Relaxed structures: P-31m InSiTe3(0001) on I41/a ZrGeO4(112)

2 cells of InSiTe3(0001) on 2 of ZrGeO4(112), with [11-20] along [1-10]; the film is strained by +2.8% and −2.8% in the plane and +0.3% along its normal. The learned potential PET-MAD placed the film on the substrate, for up to three pairs of terminations. DFT then relaxed up to 6 Å on each side of the interface, with the rest of the substrate held and the rest of the film rigid, and the same atoms of each slab alone.

The interface (28 Ge, 16 In, 112 O, 16 Si, 48 Te and 28 Zr atoms), relaxed in r2SCAN+rVV10:
248
Lattice="0 6.8852 0 -12.6004 0 0 0 0 61.44" pbc="T T F"
O -9.819 5.825 6.973
O -3.519 5.825 6.973
O -7.803 3.3 7.239
O -1.503 3.3 7.239
O -10.036 1.797 7.427
O -3.736 1.797 7.427
O -7.324 0.251 7.592
O -1.024 0.251 7.592
O -12.087 4.761 7.935
O -5.787 4.761 7.935
Ge -8.235 1.778 7.966
Ge -1.935 1.778 7.966
Zr -8.232 5.178 8.014
Zr -1.932 5.178 8.014
Zr -11.195 6.76 8.087
Zr -4.895 6.76 8.087
Ge -11.136 3.248 8.173
Ge -4.836 3.248 8.173
O -12 1.878 8.824
O -5.7 1.878 8.824
O -9.773 3.955 8.998
O -3.472 3.955 8.998
O -9.481 6.642 9.258
O -3.181 6.642 9.258
O -8.103 2.036 9.761
O -1.803 2.036 9.761
O -7.799 4.833 10.134
O -1.499 4.833 10.134
O -12.029 6.582 10.115
O -5.729 6.582 10.115
O -11.67 3.618 10.752
O -5.37 3.618 10.752
Zr -6.305 1.692 10.913
Zr -0.005 1.692 10.913
Ge -9.42 0.02 10.989
Ge -3.12 0.02 10.989
Zr -9.394 3.439 10.98
Zr -3.094 3.439 10.98
Ge -12.575 5.118 10.958
Ge -6.274 5.118 10.958
O -10.358 1.506 11.157
O -4.058 1.506 11.157
O -7.856 0.342 11.745
O -1.556 0.342 11.745
O -9.948 5.379 11.71
O -3.648 5.379 11.71
O -7.617 3.117 12.093
O -1.317 3.117 12.093
O -12.457 5.487 12.687
O -6.156 5.487 12.687
O -12.227 1.398 13.039
O -5.927 1.398 13.039
O -10.124 3.233 13.085
O -3.824 3.233 13.085
O -9.771 0.21 13.627
O -3.471 0.21 13.627
Zr -7.524 0 13.83
Zr -1.224 0 13.83
Ge -10.675 1.721 13.83
Ge -4.374 1.721 13.83
Ge -7.524 3.443 13.83
Ge -1.224 3.443 13.83
Zr -10.675 5.164 13.83
Zr -4.374 5.164 13.83
O -8.428 4.954 14.034
O -2.128 4.954 14.034
O -8.075 1.931 14.575
O -1.774 1.931 14.575
O -12.272 3.766 14.622
O -5.972 3.766 14.622
O -12.043 6.562 14.973
O -5.742 6.562 14.973
O -10.575 2.045 15.57
O -4.275 2.045 15.57
O -10.346 4.841 15.922
O -4.046 4.841 15.922
O -8.243 6.675 15.969
O -1.943 6.675 15.969
O -7.89 3.652 16.51
O -1.59 3.652 16.51
Ge -11.944 0 16.714
Ge -5.643 0 16.714
Zr -8.793 1.721 16.714
Zr -2.493 1.721 16.714
Zr -11.944 3.443 16.714
Zr -5.643 3.443 16.714
Ge -8.793 5.164 16.714
Ge -2.493 5.164 16.714
O -6.547 1.512 16.917
O -0.247 1.512 16.917
O -10.391 0.323 17.505
O -4.091 0.323 17.505
O -12.494 5.374 17.459
O -6.194 5.374 17.459
O -10.162 3.119 17.857
O -3.861 3.119 17.857
O -8.694 5.487 18.454
O -2.394 5.487 18.454
O -8.465 1.398 18.805
O -2.165 1.398 18.805
O -6.362 3.233 18.852
O -0.062 3.233 18.852
O -12.309 0.21 19.393
O -6.009 0.21 19.393
Zr -10.062 0 19.597
Zr -3.762 0 19.597
Ge -6.912 1.721 19.597
Ge -0.612 1.721 19.597
Ge -10.062 3.443 19.597
Ge -3.762 3.443 19.597
Zr -6.912 5.164 19.597
Zr -0.612 5.164 19.597
O -10.966 4.954 19.8
O -4.666 4.954 19.8
O -10.613 1.931 20.342
O -4.312 1.931 20.342
O -8.51 3.766 20.388
O -2.209 3.766 20.388
O -8.28 6.562 20.74
O -1.98 6.562 20.74
O -6.851 2.019 21.342
O -0.531 2.058 21.326
O -6.587 4.838 21.697
O -0.267 4.846 21.668
O -10.773 6.681 21.723
O -4.477 6.666 21.711
O -4.11 3.655 22.244
O -10.385 3.621 22.294
Ge -11.306 5.14 22.447
Ge -1.885 0.054 22.467
Zr -11.413 1.728 22.455
Zr -5.033 1.715 22.466
Zr -8.113 3.473 22.537
Zr -1.858 3.487 22.51
Ge -5.005 5.154 22.454
Ge -8.08 6.776 22.471
O -2.781 1.558 22.637
O -8.985 1.406 22.903
O -6.579 0.245 23.276
O -0.363 0.382 23.28
O -8.697 5.35 23.294
O -2.437 5.469 23.274
O -0.08 3.192 23.632
O -6.359 3.08 23.668
O -11.259 5.517 24.147
O -4.929 5.346 24.189
O -4.64 1.184 24.424
O -10.985 1.35 24.477
O -2.489 3.277 24.579
O -8.806 3.205 24.689
Ge -9.283 1.545 24.798
Ge -3.304 1.9 25.312
Zr -12.551 0.107 25.426
O -8.541 0.122 25.428
Ge -0.023 3.492 25.433
Zr -3.178 5.272 25.367
Zr -6.167 6.733 25.42
O -2.353 0.39 25.465
Ge -6.174 3.295 25.481
Zr -9.732 5.128 25.486
O -0.946 5.039 25.712
O -7.031 4.804 25.862
O -6.661 1.751 26.104
O -0.51 1.972 26.128
O -4.398 3.291 26.061
O -11.006 3.695 26.059
O -4.572 6.183 26.477
O -10.996 6.392 26.464
Te -3.488 1.113 29.055
Te -7.682 1.166 29.148
Te -9.705 4.529 29.102
Te -1.404 4.608 29.113
Te -11.878 1.179 29.167
Te -5.639 4.576 29.201
Si -9.769 0.008 29.892
Si -3.497 3.458 29.888
In -1.417 0.016 30.98
In -11.832 3.405 31.034
In -5.572 6.883 31.012
In -7.679 3.44 31.067
Si -3.473 3.425 32.192
Si -9.771 6.849 32.197
Te -9.767 2.348 32.946
Te -5.569 2.252 32.935
Te -1.363 2.268 32.909
Te -11.903 5.695 32.879
Te -3.472 5.815 32.911
Te -7.658 5.726 32.954
Te -3.464 1.135 36.322
Te -11.88 1.207 36.342
Te -7.646 1.213 36.341
Te -9.764 4.577 36.322
Te -5.579 4.65 36.342
Te -1.345 4.655 36.341
Si -9.761 0.061 37.081
Si -3.461 3.504 37.081
In -5.538 0.042 38.235
In -1.386 0.053 38.231
In -11.839 3.484 38.235
In -7.686 3.495 38.231
Si -9.764 0.039 39.393
Si -3.464 3.482 39.393
Te -5.579 2.32 40.12
Te -1.352 2.321 40.128
Te -11.879 5.762 40.12
Te -7.652 5.764 40.128
Te -9.759 2.409 40.152
Te -3.459 5.852 40.152
Te -3.464 1.135 43.549
Te -9.764 4.577 43.549
Te -11.88 1.207 43.568
Te -7.646 1.213 43.568
Te -5.579 4.65 43.568
Te -1.345 4.655 43.568
Si -9.761 0.061 44.307
Si -3.461 3.504 44.307
In -5.538 0.042 45.462
In -1.386 0.053 45.457
In -11.839 3.484 45.462
In -7.686 3.495 45.457
Si -9.764 0.039 46.619
Si -3.464 3.482 46.619
Te -5.579 2.32 47.346
Te -11.879 5.762 47.346
Te -1.352 2.321 47.355
Te -9.759 2.409 47.378
Te -7.652 5.764 47.355
Te -3.459 5.852 47.378
Te -3.464 1.135 50.775
Te -11.88 1.207 50.794
Te -7.646 1.213 50.794
Te -9.764 4.577 50.775
Te -5.579 4.65 50.794
Te -1.345 4.655 50.794
Si -9.762 0.066 51.532
Si -3.462 3.509 51.532
In -5.528 0.05 52.677
In -1.388 0.055 52.676
In -11.829 3.492 52.677
In -7.688 3.497 52.676
Si -9.762 0.053 53.831
Si -3.462 3.496 53.831
Te -5.579 2.34 54.553
Te -1.346 2.34 54.555
Te -9.76 2.427 54.596
Te -11.879 5.782 54.553
Te -7.646 5.782 54.555
Te -3.46 5.87 54.596

The strained slab of P-31m InSiTe3(0001) alone (16 In, 16 Si and 48 Te atoms), relaxed in r2SCAN+rVV10:
80
Lattice="0 6.8852 0 -12.6004 0 0 0 0 38.4" pbc="T T F"
Te -11.87 1.144 6.514
Te -7.647 1.144 6.515
Te -3.458 1.067 6.483
Te -9.758 4.511 6.482
Te -5.57 4.587 6.515
Te -1.346 4.587 6.514
Si -3.458 3.441 7.247
Si -9.759 6.884 7.247
In -11.826 3.427 8.388
In -7.689 3.428 8.389
In -5.527 6.87 8.388
In -1.388 6.869 8.389
Si -3.458 3.413 9.553
Si -9.758 6.856 9.553
Te -5.575 2.264 10.277
Te -1.342 2.265 10.276
Te -9.758 2.35 10.301
Te -11.873 5.706 10.277
Te -7.642 5.707 10.278
Te -3.459 5.793 10.301
Te -3.462 1.14 13.618
Te -11.877 1.213 13.637
Te -7.643 1.219 13.636
Te -9.762 4.583 13.618
Te -5.577 4.655 13.637
Te -1.343 4.661 13.636
Si -9.759 0.067 14.376
Si -3.459 3.51 14.376
In -5.536 0.047 15.53
In -1.384 0.058 15.526
In -11.836 3.49 15.53
In -7.684 3.501 15.526
Si -9.762 0.045 16.688
Si -3.462 3.488 16.688
Te -5.576 2.325 17.415
Te -1.349 2.327 17.423
Te -9.757 2.415 17.447
Te -11.877 5.768 17.415
Te -7.65 5.769 17.423
Te -3.457 5.858 17.447
Te -3.462 1.14 20.844
Te -9.762 4.583 20.844
Te -11.877 1.213 20.863
Te -7.643 1.219 20.863
Te -5.577 4.655 20.863
Te -1.343 4.661 20.863
Si -9.759 0.067 21.603
Si -3.459 3.51 21.603
In -5.536 0.047 22.757
In -1.384 0.058 22.752
In -11.836 3.49 22.757
In -7.684 3.501 22.752
Si -9.762 0.045 23.915
Si -3.462 3.488 23.915
Te -5.576 2.325 24.642
Te -1.349 2.327 24.65
Te -11.877 5.768 24.642
Te -7.65 5.769 24.65
Te -9.757 2.415 24.673
Te -3.457 5.858 24.673
Te -3.462 1.14 28.07
Te -11.877 1.213 28.09
Te -7.643 1.219 28.089
Te -9.762 4.583 28.07
Te -5.577 4.655 28.09
Te -1.343 4.661 28.089
Si -9.76 0.072 28.828
Si -3.46 3.514 28.828
In -5.526 0.056 29.972
In -1.386 0.06 29.971
In -11.826 3.498 29.972
In -7.686 3.503 29.971
Si -9.76 0.059 31.127
Si -3.46 3.502 31.127
Te -5.577 2.345 31.848
Te -11.877 5.788 31.848
Te -1.344 2.345 31.851
Te -9.758 2.433 31.891
Te -7.644 5.788 31.851
Te -3.458 5.875 31.891
